Relaxed structures: Fm-3m TiC(100) on P63mc CdS(10-10)

6 cells of TiC(100) on 2 of CdS(10-10), with [001] along [1-210]; the film is strained by +4.2% and −4.1% in the plane and +0.3% along its normal. The learned potential PET-MAD placed the film on the substrate, for up to three pairs of terminations. DFT then relaxed up to 6 Å on each side of the interface, with the rest of the substrate held and the rest of the film rigid, and the same atoms of each slab alone.

The strained slab of Fm-3m TiC(100) alone (36 C and 36 Ti atoms), relaxed in r2SCAN+rVV10:
72
Lattice="4.1492 0 0 0 13.5215 0 0 0 24" pbc="T T F"
C 3.116 1.1 6.57
C 1.041 3.354 6.57
C 3.116 5.608 6.57
C 1.041 7.862 6.57
C 3.116 10.115 6.57
C 1.041 12.369 6.57
Ti 1.042 1.095 6.67
Ti 3.116 3.349 6.67
Ti 1.042 5.602 6.67
Ti 3.116 7.856 6.67
Ti 1.042 10.109 6.67
Ti 3.116 12.363 6.67
C 1.042 1.097 8.743
C 3.116 3.351 8.743
C 1.041 5.604 8.743
C 3.116 7.858 8.743
C 1.041 10.111 8.743
C 3.116 12.365 8.743
Ti 3.116 1.097 8.781
Ti 1.041 3.351 8.781
Ti 3.116 5.604 8.781
Ti 1.041 7.858 8.781
Ti 3.116 10.112 8.781
Ti 1.041 12.365 8.781
Ti 1.042 1.097 10.925
C 3.116 1.098 10.909
C 1.042 3.351 10.909
Ti 3.116 3.35 10.925
Ti 1.042 5.604 10.925
C 3.116 5.605 10.909
C 1.042 7.858 10.909
Ti 3.116 7.858 10.925
Ti 1.042 10.111 10.925
C 3.116 10.112 10.909
C 1.042 12.366 10.909
Ti 3.116 12.365 10.925
C 1.042 1.097 13.088
Ti 3.116 1.098 13.078
Ti 1.042 3.351 13.078
C 3.117 3.351 13.088
C 1.042 5.604 13.088
Ti 3.116 5.605 13.078
Ti 1.042 7.859 13.078
C 3.117 7.858 13.088
C 1.042 10.112 13.088
Ti 3.116 10.112 13.078
Ti 1.042 12.366 13.078
C 3.117 12.365 13.088
Ti 1.042 1.1 15.226
C 3.115 1.095 15.246
C 1.041 3.349 15.246
Ti 3.117 3.354 15.226
Ti 1.042 5.607 15.226
C 3.115 5.602 15.246
C 1.041 7.856 15.246
Ti 3.117 7.861 15.226
Ti 1.042 10.114 15.226
C 3.115 10.109 15.246
C 1.041 12.363 15.246
Ti 3.117 12.368 15.226
Ti 3.117 1.096 17.325
Ti 1.042 3.35 17.325
Ti 3.117 5.603 17.325
Ti 1.042 7.857 17.325
Ti 3.117 10.111 17.325
Ti 1.042 12.364 17.325
C 1.043 1.098 17.424
C 3.118 3.351 17.424
C 1.043 5.605 17.424
C 3.118 7.859 17.424
C 1.043 10.112 17.424
C 3.118 12.366 17.424
